Relaxed point defects in CoPAs (Pbca)

Each is one defect in a periodic cell, named by the atoms that it adds and removes. Nearby atoms may have rearranged, and its site needn't be the most stable one. Unless it was free, the lattice is the bulk crystal's, which may come from another functional.

One Co vacancy (As32Co31P32, charge +3), relaxed in r2SCAN:
95
Lattice="0 -11.3963 0 0 -5.6982 10.403 -11.3609 -5.6982 0" pbc="T T T"
P -9.381 -15.528 0.703
P -4.844 -12.684 0.745
P -10.612 -7.096 0.721
P -10.564 -12.74 0.771
P -9.326 -9.92 0.758
P -3.644 -9.865 0.775
P -3.549 -4.085 0.772
P -4.895 -6.951 0.907
Co -11.328 -16.424 1.107
Co -8.534 -13.573 1.113
Co -11.34 -10.728 1.109
Co -5.65 -10.694 1.121
Co -8.578 -7.895 1.132
Co -2.873 -7.856 1.142
Co -2.838 -2.123 1.116
As -6.348 -14.095 1.79
As -7.831 -11.367 1.831
As -2.157 -11.339 1.838
As -0.674 -8.531 1.832
As -2.167 -5.694 1.839
As -0.683 -2.847 1.832
As -6.366 -8.508 1.866
As -8.386 -5.794 1.951
As -4.95 -5.841 3.341
As -10.727 -17.121 3.406
As -9.189 -14.244 3.392
As -3.506 -14.244 3.378
As -10.677 -11.398 3.369
As -4.978 -11.385 3.381
As -9.199 -8.575 3.402
As -3.513 -8.566 3.394
Co -5.69 -13.599 4.035
Co -2.808 -5.06 4.046
Co -8.48 -16.453 4.088
Co -0.024 -13.596 4.076
Co -8.481 -10.752 4.077
Co -2.789 -10.741 4.084
Co -5.709 -7.924 4.111
Co -0.016 -7.891 4.076
P -6.439 -15.644 4.326
P -7.711 -12.775 4.429
P -2.036 -12.769 4.442
P -2.034 -7.08 4.433
P -0.793 -4.224 4.424
P -6.467 -9.94 4.453
P -0.803 -9.885 4.452
P -7.712 -7.099 4.477
P -10.56 -18.598 5.984
P -3.628 -15.755 5.953
P -9.313 -15.749 5.985
P -10.551 -12.895 5.972
P -4.873 -12.913 5.96
P -9.313 -10.061 5.98
P -3.63 -10.059 5.996
P -4.879 -7.202 5.986
Co -8.545 -17.771 6.335
Co -11.324 -14.917 6.328
Co -5.639 -14.943 6.276
Co -8.536 -12.081 6.325
Co -2.865 -12.076 6.328
Co -11.328 -9.225 6.315
Co -2.86 -6.372 6.316
Co -5.644 -9.239 6.351
As -6.356 -17.109 7.015
As -7.825 -14.274 7.016
As -2.158 -14.267 7.018
As -6.357 -11.439 7.022
As -0.681 -11.418 7.028
As -7.829 -8.574 7.019
As -2.147 -8.554 7.016
As -0.675 -5.717 7.008
As -10.675 -19.95 8.554
As -9.201 -17.098 8.577
As -3.516 -17.072 8.555
As -10.672 -14.255 8.562
As -4.999 -14.233 8.567
As -9.184 -11.421 8.571
As -3.522 -11.405 8.598
As -4.984 -8.524 8.588
Co -8.465 -20.608 9.268
Co -5.7 -17.74 9.267
Co -8.482 -14.901 9.277
Co -2.815 -14.894 9.275
Co -0.028 -12.061 9.276
Co -5.697 -12.048 9.316
Co -2.804 -9.19 9.28
Co -0.021 -6.352 9.258
P -6.459 -10.051 9.535
P -7.72 -18.568 9.609
P -6.466 -15.713 9.616
P -0.796 -15.729 9.609
P -7.697 -12.883 9.649
P -2.045 -12.88 9.636
P -0.794 -10.037 9.609
P -2.035 -7.154 9.601

One Co vacancy (As32Co31P32, charge -1), loosely relaxed in r2SCAN:
95
Lattice="0 -11.3963 0 0 -5.6982 10.403 -11.3609 -5.6982 0" pbc="T T T"
P -4.868 -12.729 0.737
P -9.31 -15.616 0.799
P -10.574 -12.748 0.766
P -9.302 -9.898 0.768
P -3.643 -9.871 0.772
P -10.56 -7.039 0.77
P -3.564 -4.181 0.789
P -4.864 -6.903 0.94
Co -11.34 -16.415 1.122
Co -8.566 -13.56 1.1
Co -11.302 -10.722 1.119
Co -5.647 -10.711 1.116
Co -8.567 -7.88 1.136
Co -2.866 -7.861 1.141
Co -2.837 -2.148 1.11
As -6.4 -14.254 1.595
As -7.83 -11.379 1.819
As -2.163 -11.356 1.818
As -6.356 -8.503 1.847
As -0.684 -8.53 1.822
As -2.106 -5.66 1.825
As -0.67 -2.822 1.812
As -7.852 -5.697 1.898
As -3.524 -14.254 3.339
As -4.953 -5.863 3.284
As -10.687 -17.09 3.37
As -9.205 -14.246 3.366
As -10.671 -11.392 3.371
As -5 -11.402 3.37
As -3.522 -8.564 3.388
As -9.208 -8.548 3.378
Co -5.705 -13.615 4.021
Co -8.522 -16.45 4.086
Co -0.036 -13.59 4.073
Co -8.488 -10.747 4.076
Co -2.813 -10.745 4.076
Co -5.727 -7.923 4.105
Co -0.025 -7.891 4.072
Co -2.804 -5.058 4.05
P -6.467 -15.652 4.318
P -7.722 -12.776 4.412
P -2.057 -12.772 4.42
P -6.478 -9.936 4.45
P -0.798 -9.915 4.432
P -7.745 -7.078 4.448
P -2.043 -7.074 4.419
P -0.795 -4.219 4.423
P -3.641 -15.759 5.94
P -4.906 -12.915 5.95
P -10.577 -18.594 5.976
P -9.318 -15.743 5.977
P -10.563 -12.898 5.97
P -9.313 -10.053 5.975
P -3.637 -10.058 5.988
P -4.894 -7.208 5.98
Co -8.564 -17.773 6.337
Co -11.333 -14.92 6.325
Co -5.651 -14.95 6.27
Co -8.545 -12.081 6.319
Co -2.885 -12.084 6.32
Co -11.337 -9.225 6.322
Co -2.871 -6.374 6.317
Co -5.655 -9.247 6.36
As -6.37 -17.118 7.012
As -7.83 -14.275 7.014
As -2.174 -14.272 7.013
As -0.698 -11.42 7.025
As -7.84 -8.58 7.047
As -2.156 -8.566 7.017
As -0.682 -5.722 7.021
As -6.36 -11.438 7.06
As -10.684 -19.953 8.574
As -9.216 -17.091 8.57
As -3.525 -17.092 8.564
As -10.666 -14.247 8.572
As -5.008 -14.22 8.58
As -9.183 -11.402 8.583
As -3.537 -11.387 8.608
As -5.003 -8.56 8.618
Co -8.501 -20.598 9.299
Co -5.713 -17.733 9.258
Co -8.479 -14.895 9.272
Co -2.819 -14.894 9.273
Co -0.037 -12.055 9.275
Co -5.708 -12.014 9.342
Co -2.781 -9.192 9.281
Co -0.021 -6.35 9.269
P -7.739 -18.559 9.61
P -6.468 -15.712 9.618
P -0.799 -15.725 9.628
P -2.055 -12.873 9.639
P -0.779 -10.022 9.629
P -2.034 -7.163 9.615
P -7.711 -12.859 9.67
P -6.455 -9.964 9.797

One Co vacancy (As32Co31P32, charge -3), loosely relaxed in r2SCAN:
95
Lattice="0 -11.3963 0 0 -5.6982 10.403 -11.3609 -5.6982 0" pbc="T T T"
P -9.301 -15.614 0.786
P -10.577 -12.756 0.755
P -4.9 -12.769 0.758
P -9.298 -9.909 0.769
P -3.645 -9.882 0.773
P -10.56 -7.039 0.771
P -3.587 -4.174 0.781
P -4.873 -6.911 0.929
Co -11.335 -16.413 1.125
Co -8.561 -13.567 1.092
Co -11.308 -10.724 1.121
Co -5.647 -10.727 1.119
Co -8.57 -7.886 1.134
Co -2.872 -7.866 1.143
Co -2.842 -2.148 1.115
As -6.392 -14.4 1.565
As -7.823 -11.401 1.819
As -2.164 -11.36 1.818
As -6.362 -8.511 1.842
As -0.686 -8.524 1.828
As -2.124 -5.653 1.821
As -0.674 -2.82 1.812
As -7.836 -5.688 1.898
As -4.967 -5.847 3.285
As -10.679 -17.082 3.368
As -9.196 -14.237 3.366
As -3.549 -14.24 3.359
As -10.674 -11.386 3.37
As -5.001 -11.408 3.376
As -3.525 -8.559 3.394
As -9.206 -8.542 3.375
Co -8.514 -16.435 4.082
Co -5.692 -13.568 4.103
Co -0.036 -13.584 4.067
Co -8.49 -10.742 4.07
Co -2.809 -10.744 4.076
Co -5.731 -7.916 4.09
Co -0.028 -7.884 4.075
Co -2.809 -5.055 4.057
P -6.458 -15.598 4.319
P -7.709 -12.771 4.402
P -2.058 -12.771 4.426
P -6.477 -9.931 4.438
P -0.795 -9.909 4.43
P -7.74 -7.066 4.439
P -2.047 -7.07 4.423
P -0.798 -4.213 4.421
P -10.576 -18.592 5.972
P -3.643 -15.754 5.95
P -9.308 -15.737 5.976
P -10.561 -12.894 5.97
P -4.897 -12.901 5.984
P -9.316 -10.053 5.968
P -3.637 -10.054 5.98
P -4.898 -7.208 5.978
Co -8.561 -17.772 6.332
Co -11.328 -14.917 6.327
Co -5.642 -14.948 6.313
Co -8.546 -12.077 6.317
Co -2.875 -12.074 6.331
Co -11.338 -9.223 6.318
Co -5.653 -9.249 6.335
Co -2.871 -6.372 6.323
As -6.364 -17.116 7.012
As -7.825 -14.267 7.017
As -2.17 -14.269 7.023
As -0.693 -11.415 7.023
As -7.837 -8.585 7.032
As -2.158 -8.565 7.014
As -0.682 -5.718 7.025
As -6.358 -11.432 7.069
As -10.682 -19.947 8.573
As -9.215 -17.096 8.568
As -3.53 -17.095 8.575
As -10.665 -14.249 8.572
As -5.003 -14.23 8.585
As -9.18 -11.404 8.574
As -3.545 -11.379 8.612
As -5.009 -8.568 8.588
Co -8.498 -20.606 9.268
Co -5.715 -17.744 9.266
Co -8.48 -14.899 9.272
Co -2.819 -14.898 9.281
Co -0.047 -12.051 9.271
Co -5.706 -12.035 9.332
Co -2.778 -9.184 9.271
Co -0.022 -6.348 9.269
P -7.738 -18.573 9.609
P -6.466 -15.721 9.624
P -0.794 -15.718 9.634
P -2.066 -12.867 9.642
P -0.781 -10.021 9.631
P -2.039 -7.162 9.625
P -7.712 -12.861 9.666
P -6.439 -9.964 9.768

One Co vacancy (As32Co31P32, charge +2, atomic moments summing to 0.7 μB), loosely relaxed in r2SCAN:
95
Lattice="0 -11.3963 0 0 -5.6982 10.403 -11.3609 -5.6982 0" pbc="T T T"
P -9.384 -15.513 0.711
P -10.608 -7.083 0.721
P -10.576 -12.737 0.769
P -4.881 -12.721 0.754
P -9.313 -9.907 0.761
P -3.647 -9.869 0.77
P -3.438 -4.147 0.753
P -4.891 -6.931 0.916
Co -11.335 -16.42 1.106
Co -8.561 -13.55 1.106
Co -11.326 -10.718 1.106
Co -5.65 -10.698 1.12
Co -8.573 -7.875 1.135
Co -2.878 -7.854 1.142
Co -2.844 -2.142 1.108
As -6.396 -14.218 1.679
As -7.829 -11.366 1.824
As -2.166 -11.349 1.823
As -0.685 -8.526 1.824
As -0.678 -2.841 1.827
As -6.36 -8.503 1.865
As -2.124 -5.712 1.855
As -8.373 -5.78 1.958
As -4.953 -5.85 3.335
As -10.728 -17.121 3.399
As -3.517 -14.258 3.359
As -9.197 -14.23 3.382
As -10.669 -11.392 3.368
As -4.984 -11.402 3.372
As -9.198 -8.573 3.404
As -3.517 -8.566 3.395
Co -5.696 -13.613 4.02
Co -8.482 -16.451 4.086
Co -0.026 -13.599 4.075
Co -8.477 -10.748 4.076
Co -2.792 -10.747 4.074
Co -5.71 -7.927 4.116
Co -0.02 -7.886 4.071
Co -2.806 -5.064 4.051
P -6.445 -15.647 4.322
P -7.708 -12.774 4.418
P -2.046 -12.779 4.429
P -0.801 -9.885 4.442
P -2.037 -7.083 4.438
P -0.792 -4.228 4.427
P -6.461 -9.945 4.457
P -7.713 -7.104 4.485
P -10.564 -18.598 5.985
P -3.635 -15.758 5.955
P -9.315 -15.746 5.986
P -10.55 -12.892 5.969
P -4.887 -12.917 5.952
P -9.306 -10.057 5.979
P -3.631 -10.062 5.99
P -4.881 -7.206 5.992
Co -8.549 -17.769 6.335
Co -11.325 -14.914 6.32
Co -5.645 -14.947 6.274
Co -8.532 -12.08 6.32
Co -2.869 -12.081 6.317
Co -11.328 -9.226 6.317
Co -2.862 -6.374 6.32
Co -5.646 -9.244 6.362
As -6.358 -17.114 7.019
As -7.82 -14.273 7.008
As -2.162 -14.27 7.012
As -6.35 -11.438 7.043
As -0.688 -11.417 7.021
As -7.827 -8.579 7.038
As -2.147 -8.558 7.011
As -0.676 -5.718 7.01
As -10.675 -19.944 8.556
As -9.204 -17.088 8.577
As -3.526 -17.079 8.562
As -10.659 -14.246 8.557
As -4.995 -14.228 8.572
As -9.178 -11.4 8.572
As -3.531 -11.397 8.594
As -4.998 -8.549 8.622
Co -8.473 -20.595 9.281
Co -5.706 -17.732 9.268
Co -8.476 -14.884 9.278
Co -2.811 -14.891 9.273
Co -0.03 -12.054 9.271
Co -5.7 -12.028 9.327
Co -2.783 -9.186 9.264
Co -0.019 -6.346 9.255
P -7.724 -18.55 9.615
P -6.464 -15.706 9.619
P -0.796 -15.722 9.607
P -7.693 -12.863 9.647
P -2.049 -12.872 9.633
P -0.775 -10.025 9.601
P -2.035 -7.151 9.599
P -6.448 -10.005 9.735

One Co vacancy (As32Co31P32, charge -2, atomic moments summing to 0.9 μB), loosely relaxed in r2SCAN:
95
Lattice="0 -11.3963 0 0 -5.6982 10.403 -11.3609 -5.6982 0" pbc="T T T"
P -9.308 -15.616 0.789
P -10.574 -12.753 0.761
P -4.889 -12.755 0.75
P -9.299 -9.907 0.77
P -3.645 -9.877 0.773
P -10.56 -7.04 0.771
P -3.577 -4.175 0.788
P -4.871 -6.905 0.932
Co -11.338 -16.414 1.124
Co -8.561 -13.567 1.091
Co -11.306 -10.725 1.12
Co -5.648 -10.722 1.118
Co -8.568 -7.885 1.135
Co -2.871 -7.863 1.144
Co -2.84 -2.148 1.115
As -6.393 -14.363 1.555
As -7.825 -11.395 1.818
As -2.164 -11.358 1.819
As -6.358 -8.506 1.844
As -0.686 -8.527 1.825
As -2.118 -5.656 1.825
As -0.672 -2.822 1.813
As -7.846 -5.691 1.895
As -4.958 -5.852 3.286
As -10.682 -17.084 3.37
As -9.197 -14.241 3.363
As -3.535 -14.246 3.352
As -10.673 -11.389 3.369
As -5.001 -11.403 3.373
As -3.524 -8.561 3.391
As -9.206 -8.544 3.377
Co -8.515 -16.44 4.083
Co -5.694 -13.583 4.071
Co -0.035 -13.585 4.072
Co -8.49 -10.744 4.073
Co -2.812 -10.743 4.078
Co -5.729 -7.917 4.099
Co -0.026 -7.889 4.073
Co -2.806 -5.057 4.055
P -6.458 -15.617 4.317
P -7.716 -12.773 4.408
P -2.057 -12.77 4.425
P -6.478 -9.933 4.443
P -0.797 -9.912 4.431
P -7.743 -7.069 4.443
P -2.044 -7.072 4.421
P -0.796 -4.216 4.422
P -3.641 -15.756 5.947
P -10.576 -18.592 5.975
P -9.312 -15.737 5.975
P -10.562 -12.894 5.969
P -4.9 -12.905 5.974
P -9.315 -10.053 5.97
P -3.638 -10.056 5.985
P -4.896 -7.205 5.979
Co -8.562 -17.77 6.334
Co -11.331 -14.917 6.325
Co -5.645 -14.949 6.296
Co -8.546 -12.078 6.318
Co -2.878 -12.076 6.33
Co -11.338 -9.222 6.321
Co -5.654 -9.244 6.347
Co -2.869 -6.373 6.321
As -6.368 -17.115 7.012
As -7.827 -14.27 7.016
As -2.172 -14.27 7.019
As -0.694 -11.416 7.025
As -7.84 -8.58 7.036
As -2.157 -8.566 7.017
As -0.681 -5.72 7.024
As -6.358 -11.432 7.064
As -10.684 -19.951 8.573
As -9.216 -17.094 8.569
As -3.528 -17.094 8.571
As -10.667 -14.249 8.573
As -5.004 -14.225 8.583
As -9.182 -11.404 8.578
As -3.541 -11.384 8.611
As -5.007 -8.564 8.602
Co -8.502 -20.602 9.277
Co -5.714 -17.739 9.261
Co -8.481 -14.898 9.272
Co -2.819 -14.897 9.278
Co -0.042 -12.055 9.273
Co -5.708 -12.026 9.336
Co -2.78 -9.188 9.277
Co -0.022 -6.35 9.269
P -7.739 -18.566 9.608
P -6.467 -15.717 9.622
P -0.797 -15.723 9.631
P -2.061 -12.871 9.641
P -0.781 -10.023 9.63
P -2.037 -7.163 9.622
P -7.711 -12.861 9.668
P -6.451 -9.966 9.776

One As vacancy (As31Co32P32, charge +1, atomic moments summing to 1.8 μB), relaxed in r2SCAN:
95
Lattice="0 -11.3963 0 0 -5.6982 10.403 -11.3609 -5.6982 0" pbc="T T T"
P -9.308 -15.585 0.783
P -4.876 -12.754 0.763
P -10.548 -12.744 0.764
P -9.315 -9.889 0.775
P -3.619 -9.916 0.769
P -4.888 -7.059 0.763
P -10.579 -6.989 0.833
P -3.636 -4.204 0.767
Co -11.344 -16.343 1.081
Co -8.535 -13.566 1.118
Co -11.325 -10.728 1.116
Co -5.639 -10.729 1.121
Co -8.552 -7.863 1.129
Co -2.871 -7.878 1.111
Co -5.654 -5.03 1.121
Co -2.866 -2.182 1.122
As -6.355 -14.225 1.809
As -7.833 -11.372 1.82
As -2.115 -11.381 1.824
As -6.368 -8.534 1.812
As -0.683 -8.511 1.785
As -7.854 -5.674 1.845
As -2.16 -5.68 1.815
As -0.687 -2.839 1.802
As -3.537 -8.527 3.337
As -9.183 -14.263 3.356
As -3.526 -14.228 3.374
As -10.673 -11.386 3.372
As -4.995 -11.383 3.365
As -9.21 -8.51 3.358
As -5.009 -5.705 3.358
Co -0.061 -2.267 4.035
Co -8.4 -16.417 4.134
Co -5.714 -13.579 4.071
Co -8.492 -10.729 4.072
Co -2.788 -10.731 4.075
Co -5.706 -7.895 4.068
Co -0.026 -7.927 4.054
Co -2.82 -5.044 4.07
P -6.444 -15.595 4.44
P -7.736 -12.753 4.418
P -2.033 -12.774 4.435
P -6.477 -9.915 4.425
P -7.706 -7.079 4.432
P -2.063 -7.061 4.408
P -0.809 -4.242 4.441
P -1.012 -9.719 4.561
P -10.571 -18.568 5.871
P -3.633 -15.751 5.975
P -9.28 -15.748 6.015
P -10.558 -12.901 5.967
P -4.885 -12.891 5.975
P -3.646 -10.066 5.998
P -9.318 -10.04 5.974
P -4.885 -7.203 5.967
Co -8.53 -17.764 6.313
Co -11.318 -14.946 6.315
Co -5.649 -14.92 6.329
Co -8.55 -12.072 6.318
Co -2.866 -12.073 6.32
Co -11.327 -9.23 6.331
Co -5.653 -9.225 6.321
Co -2.864 -6.387 6.314
As -6.348 -17.123 7.032
As -2.149 -14.271 7.02
As -7.83 -14.249 7.042
As -6.367 -11.415 7.026
As -0.666 -11.445 7.017
As -7.84 -8.568 7.025
As -2.17 -8.566 7.035
As -0.678 -5.73 7.018
As -10.67 -19.962 8.553
As -9.2 -17.113 8.571
As -3.518 -17.112 8.573
As -10.678 -14.256 8.58
As -4.992 -14.259 8.575
As -9.203 -11.411 8.578
As -3.521 -11.418 8.578
As -4.994 -8.564 8.575
Co -8.483 -20.611 9.278
Co -5.704 -17.761 9.272
Co -8.491 -14.91 9.28
Co -2.807 -14.916 9.266
Co -5.71 -12.066 9.273
Co -0.024 -12.072 9.267
Co -2.801 -9.222 9.273
Co -0.032 -6.373 9.261
P -7.717 -18.584 9.622
P -6.475 -15.738 9.63
P -0.787 -15.735 9.59
P -7.729 -12.881 9.635
P -2.039 -12.893 9.62
P -0.789 -10.051 9.616
P -6.472 -10.04 9.625
P -2.037 -7.186 9.632

One As vacancy (As31Co32P32, charge -1, atomic moments summing to 1.9 μB), relaxed in r2SCAN:
95
Lattice="0 -11.3963 0 0 -5.6982 10.403 -11.3609 -5.6982 0" pbc="T T T"
P -9.32 -15.597 0.784
P -10.556 -12.754 0.768
P -4.88 -12.757 0.768
P -9.317 -9.896 0.776
P -3.617 -9.92 0.772
P -4.889 -7.057 0.769
P -3.635 -4.205 0.768
P -10.586 -6.985 0.854
Co -11.352 -16.349 1.074
Co -8.542 -13.57 1.12
Co -11.327 -10.734 1.116
Co -5.64 -10.73 1.125
Co -8.556 -7.874 1.126
Co -2.868 -7.88 1.115
Co -5.652 -5.032 1.12
Co -2.864 -2.182 1.118
As -6.361 -14.229 1.82
As -7.836 -11.378 1.823
As -2.104 -11.381 1.827
As -6.372 -8.53 1.816
As -0.676 -8.534 1.797
As -7.873 -5.68 1.839
As -2.154 -5.678 1.815
As -0.677 -2.832 1.802
As -3.54 -8.52 3.345
As -9.214 -14.285 3.351
As -3.515 -14.221 3.376
As -10.671 -11.384 3.373
As -4.997 -11.375 3.37
As -9.216 -8.497 3.362
As -4.99 -5.682 3.363
Co -0.062 -2.262 4.028
Co -8.411 -16.416 4.117
Co -5.695 -13.572 4.071
Co -8.487 -10.734 4.072
Co -2.79 -10.724 4.076
Co -5.709 -7.885 4.071
Co -0.033 -7.91 4.062
Co -2.802 -5.039 4.066
P -6.438 -15.598 4.44
P -7.739 -12.771 4.412
P -2.014 -12.762 4.427
P -6.48 -9.906 4.426
P -7.712 -7.055 4.429
P -2.06 -7.057 4.411
P -0.795 -4.223 4.434
P -0.993 -9.726 4.552
P -10.577 -18.555 5.845
P -9.285 -15.757 5.987
P -3.621 -15.742 5.968
P -10.556 -12.899 5.968
P -4.879 -12.886 5.971
P -3.645 -10.06 5.994
P -9.316 -10.045 5.972
P -4.89 -7.193 5.968
Co -8.547 -17.777 6.325
Co -11.319 -14.944 6.318
Co -5.625 -14.908 6.331
Co -8.546 -12.078 6.319
Co -2.862 -12.069 6.321
Co -11.323 -9.238 6.335
Co -5.653 -9.223 6.324
Co -2.864 -6.383 6.315
As -6.36 -17.112 7.028
As -7.828 -14.265 7.034
As -2.14 -14.271 7.02
As -6.367 -11.419 7.024
As -0.662 -11.448 7.017
As -7.845 -8.568 7.027
As -2.168 -8.565 7.034
As -0.674 -5.729 7.018
As -10.672 -19.965 8.554
As -9.205 -17.12 8.569
As -3.52 -17.112 8.572
As -10.678 -14.257 8.583
As -4.995 -14.263 8.579
As -9.21 -11.411 8.582
As -3.519 -11.422 8.577
As -4.998 -8.569 8.576
Co -0.038 -6.376 9.247
Co -8.485 -20.611 9.278
Co -5.706 -17.763 9.273
Co -8.493 -14.918 9.276
Co -2.809 -14.916 9.268
Co -5.714 -12.067 9.274
Co -0.025 -12.075 9.268
Co -2.802 -9.224 9.271
P -7.724 -18.588 9.625
P -6.474 -15.738 9.632
P -0.783 -15.738 9.601
P -7.736 -12.884 9.636
P -2.037 -12.897 9.623
P -6.478 -10.042 9.631
P -0.785 -10.048 9.622
P -2.037 -7.187 9.627

One As vacancy (As31Co32P32, charge -3, atomic moments summing to 1.8 μB), relaxed in r2SCAN:
95
Lattice="0 -11.3963 0 0 -5.6982 10.403 -11.3609 -5.6982 0" pbc="T T T"
P -9.339 -15.593 0.802
P -4.881 -12.752 0.773
P -10.568 -12.746 0.776
P -9.325 -9.886 0.779
P -3.612 -9.922 0.775
P -4.888 -7.057 0.773
P -3.632 -4.201 0.766
P -10.586 -6.955 0.862
Co -0.002 -10.634 1.039
Co -8.547 -13.563 1.126
Co -11.331 -10.723 1.12
Co -5.647 -10.728 1.128
Co -8.556 -7.867 1.128
Co -2.868 -7.879 1.118
Co -5.654 -5.031 1.124
Co -2.869 -2.183 1.122
As -6.364 -14.223 1.825
As -7.845 -11.371 1.827
As -2.083 -11.378 1.821
As -6.372 -8.527 1.821
As -0.675 -8.542 1.814
As -7.873 -5.673 1.842
As -2.155 -5.676 1.822
As -0.674 -2.807 1.819
As -9.225 -14.283 3.365
As -3.511 -14.22 3.379
As -10.681 -11.395 3.379
As -4.989 -11.377 3.372
As -9.238 -8.492 3.369
As -3.52 -8.543 3.368
As -4.988 -5.683 3.366
Co -0.079 -2.29 4.047
Co -8.408 -16.416 4.119
Co -5.701 -13.574 4.071
Co -8.492 -10.731 4.073
Co -2.804 -10.721 4.077
Co -5.709 -7.885 4.072
Co -0.034 -7.905 4.071
Co -2.804 -5.049 4.069
P -6.436 -15.599 4.442
P -7.745 -12.771 4.412
P -2.006 -12.749 4.415
P -6.478 -9.911 4.424
P -0.797 -9.924 4.435
P -7.718 -7.058 4.429
P -2.045 -7.076 4.42
P -0.796 -4.231 4.442
P -10.591 -18.543 5.831
P -9.295 -15.747 5.982
P -3.617 -15.741 5.966
P -10.563 -12.903 5.963
P -4.877 -12.883 5.966
P -9.32 -10.043 5.974
P -3.626 -10.047 5.964
P -4.887 -7.195 5.968
Co -8.552 -17.772 6.326
Co -11.318 -14.927 6.32
Co -5.625 -14.906 6.335
Co -8.547 -12.076 6.321
Co -2.864 -12.069 6.325
Co -11.324 -9.241 6.344
Co -5.65 -9.222 6.324
Co -2.867 -6.381 6.316
As -6.361 -17.112 7.027
As -7.832 -14.264 7.032
As -2.141 -14.264 7.017
As -6.365 -11.418 7.023
As -0.666 -11.432 7.007
As -7.848 -8.567 7.028
As -2.148 -8.574 7.021
As -0.678 -5.729 7.018
As -10.679 -19.961 8.549
As -9.211 -17.119 8.569
As -3.519 -17.113 8.568
As -10.683 -14.258 8.58
As -4.997 -14.261 8.584
As -9.218 -11.406 8.585
As -3.517 -11.419 8.571
As -4.998 -8.571 8.575
Co -0.044 -6.376 9.238
Co -8.488 -20.609 9.282
Co -5.71 -17.763 9.273
Co -8.495 -14.916 9.279
Co -2.816 -14.912 9.264
Co -5.716 -12.064 9.276
Co -0.03 -12.073 9.269
Co -2.807 -9.223 9.267
P -7.731 -18.586 9.629
P -6.475 -15.735 9.635
P -0.792 -15.734 9.595
P -7.742 -12.879 9.637
P -2.041 -12.896 9.626
P -6.48 -10.039 9.634
P -0.788 -10.04 9.623
P -2.038 -7.187 9.628

One As vacancy (As31Co32P32, charge -5), loosely relaxed in r2SCAN:
95
Lattice="0 -11.3963 0 0 -5.6982 10.403 -11.3609 -5.6982 0" pbc="T T T"
P -9.339 -15.594 0.815
P -4.889 -12.752 0.776
P -10.57 -12.744 0.775
P -9.326 -9.882 0.781
P -3.611 -9.925 0.784
P -4.892 -7.059 0.77
P -3.629 -4.202 0.762
P -10.59 -6.951 0.864
Co -8.548 -13.559 1.127
Co -11.329 -10.724 1.12
Co -5.651 -10.731 1.137
Co -0.008 -10.633 1.056
Co -8.561 -7.863 1.128
Co -2.869 -7.878 1.117
Co -5.652 -5.029 1.121
Co -2.878 -2.182 1.13
As -6.37 -14.224 1.83
As -7.851 -11.37 1.829
As -2.083 -11.385 1.835
As -6.374 -8.526 1.825
As -0.678 -8.535 1.827
As -2.154 -5.673 1.824
As -0.677 -2.803 1.832
As -7.871 -5.662 1.859
As -9.236 -14.302 3.359
As -3.512 -14.215 3.384
As -10.681 -11.396 3.377
As -4.987 -11.373 3.377
As -9.244 -8.475 3.374
As -3.512 -8.543 3.381
As -4.982 -5.684 3.358
Co -8.366 -16.395 4.109
Co -5.705 -13.572 4.07
Co -8.495 -10.722 4.073
Co -2.812 -10.715 4.082
Co -5.707 -7.879 4.076
Co -0.04 -7.883 4.075
Co -2.805 -5.053 4.073
Co -0.092 -2.308 4.052
P -6.434 -15.601 4.44
P -7.755 -12.772 4.405
P -1.996 -12.733 4.395
P -0.713 -9.987 4.361
P -6.48 -9.907 4.428
P -2.042 -7.083 4.431
P -7.715 -7.031 4.429
P -0.796 -4.237 4.445
P -10.597 -18.552 5.821
P -9.29 -15.753 5.948
P -3.617 -15.739 5.964
P -10.566 -12.903 5.958
P -4.877 -12.879 5.959
P -9.321 -10.045 5.974
P -3.614 -10.035 5.953
P -4.891 -7.192 5.974
Co -8.569 -17.787 6.327
Co -11.307 -14.92 6.31
Co -5.623 -14.901 6.331
Co -8.549 -12.077 6.319
Co -2.861 -12.067 6.319
Co -5.647 -9.221 6.327
Co -2.873 -6.379 6.326
Co -11.327 -9.253 6.354
As -6.373 -17.108 7.029
As -7.838 -14.276 7.031
As -2.142 -14.261 7.015
As -6.365 -11.42 7.016
As -0.663 -11.427 6.99
As -7.849 -8.567 7.032
As -2.135 -8.578 7.013
As -0.68 -5.736 7.022
As -10.682 -19.967 8.552
As -9.215 -17.12 8.565
As -3.522 -17.115 8.572
As -10.682 -14.263 8.574
As -4.999 -14.263 8.588
As -9.219 -11.408 8.585
As -3.517 -11.421 8.563
As -4.994 -8.571 8.575
Co -0.047 -6.378 9.243
Co -8.491 -20.61 9.285
Co -5.713 -17.762 9.272
Co -8.494 -14.915 9.281
Co -2.817 -14.914 9.268
Co -5.72 -12.062 9.273
Co -0.033 -12.074 9.262
Co -2.805 -9.229 9.264
P -7.737 -18.585 9.628
P -6.472 -15.732 9.642
P -0.791 -15.737 9.608
P -7.746 -12.876 9.639
P -2.043 -12.895 9.626
P -6.481 -10.037 9.634
P -0.782 -10.036 9.625
P -2.043 -7.192 9.635
